Relaxed crystal structures

Bi2Te3 (C2/m), relaxed in r2SCAN+D4:
{"group": "C2/m", "cell": {"a": 15.443, "b": 4.378, "c": 10.664, "beta": 95.44}, "sites": [["Bi", "4i", 0.6181, 0, 0.4611], ["Bi", "4i", 0.1934, 0, 0.136], ["Te", "4i", 0.0301, 0, 0.298], ["Te", "4i", 0.7796, 0, 0.3393], ["Te", "4i", 0.3776, 0, 0.0421]]}

Sb2Te3 (P21/m), relaxed in r2SCAN+D4:
{"group": "P2_1/m", "cell": {"a": 7.461, "b": 4.266, "c": 10.753, "beta": 90.18}, "sites": [["Sb", "2e", 0.0852, 0.25, 0.3507], ["Sb", "2e", 0.7529, 0.25, 0.9706], ["Te", "2e", 0.0882, 0.25, 0.8303], ["Te", "2e", 0.4236, 0.25, 0.1777], ["Te", "2e", 0.7452, 0.25, 0.4949]]}

As2Te3 (P21/m), relaxed in r2SCAN+D4:
{"group": "P2_1/m", "cell": {"a": 7.198, "b": 4.012, "c": 10.232, "beta": 89.48}, "sites": [["As", "2e", 0.0791, 0.25, 0.3517], ["As", "2e", 0.7605, 0.25, 0.9573], ["Te", "2e", 0.0832, 0.25, 0.8262], ["Te", "2e", 0.4125, 0.25, 0.1793], ["Te", "2e", 0.7523, 0.25, 0.4975]]}

Sb2Te3 (C2/m), relaxed in r2SCAN+D4:
{"group": "C2/m", "cell": {"a": 30.336, "b": 4.257, "c": 10.645, "beta": 93.31}, "sites": [["Sb", "4i", 0.1006, 0, 0.1288], ["Sb", "4i", 0.56, 0, 0.4438], ["Sb", "4i", 0.6483, 0, 0.8415], ["Sb", "4i", 0.1874, 0, 0.5272], ["Te", "4i", 0.0178, 0, 0.2874], ["Te", "4i", 0.6418, 0, 0.3246], ["Te", "4i", 0.1879, 0, 0.0081], ["Te", "4i", 0.7314, 0, 0.6812], ["Te", "4i", 0.1058, 0, 0.6521], ["Te", "4i", 0.5618, 0, 0.9622]]}

Sb2Te3 (P21/c), relaxed in r2SCAN+rVV10:
{"group": "P2_1/n", "cell": {"a": 14.037, "b": 10.882, "c": 4.426, "beta": 90.58}, "sites": [["Sb", "4e", 0.2569, 0.1887, 0.9357], ["Sb", "4e", 0.4867, 0.3328, 0.4254], ["Te", "4e", 0.3958, 0.107, 0.5102], ["Te", "4e", 0.3423, 0.4219, 0.0059], ["Te", "4e", 0.1147, 0.3, 0.5298]]}

Sb2Te3 (Pmma), relaxed in r2SCAN+rVV10:
{"group": "Pmma", "cell": {"a": 12.228, "b": 4.205, "c": 13.024}, "sites": [["Sb", "4j", 0.0021, 0.5, 0.1918], ["Sb", "2e", 0.25, 0, -0.0111], ["Sb", "2e", 0.25, 0, 0.3689], ["Te", "2a", 0, 0, 0], ["Te", "4i", -0.0013, 0, 0.3477], ["Te", "2f", 0.25, 0.5, 0.1674], ["Te", "2f", 0.25, 0.5, 0.8224], ["Te", "2f", 0.25, 0.5, 0.5178]]}

Sb2Te3 (Pmma), relaxed in r2SCAN+D4:
{"group": "Pmma", "cell": {"a": 12.238, "b": 4.212, "c": 13.09}, "sites": [["Sb", "4j", 0.0022, 0.5, 0.1912], ["Sb", "2e", 0.25, 0, 0.9892], ["Sb", "2e", 0.25, 0, 0.3682], ["Te", "2a", 0, 0, 0], ["Te", "4i", 0.9989, 0, 0.346], ["Te", "2f", 0.25, 0.5, 0.1666], ["Te", "2f", 0.25, 0.5, 0.8238], ["Te", "2f", 0.25, 0.5, 0.5159]]}

As2Te3 (Pnma), relaxed in r2SCAN+D4:
{"group": "Pnma", "cell": {"a": 16.073, "b": 3.99, "c": 10.376}, "sites": [["As", "4c", 0.5361, 0.25, 0.1448], ["As", "4c", 0.6099, 0.75, 0.4385], ["Te", "4c", 0.6118, 0.75, -0.0033], ["Te", "4c", 0.6849, 0.25, 0.3022], ["Te", "4c", 0.4649, 0.75, 0.3243]]}
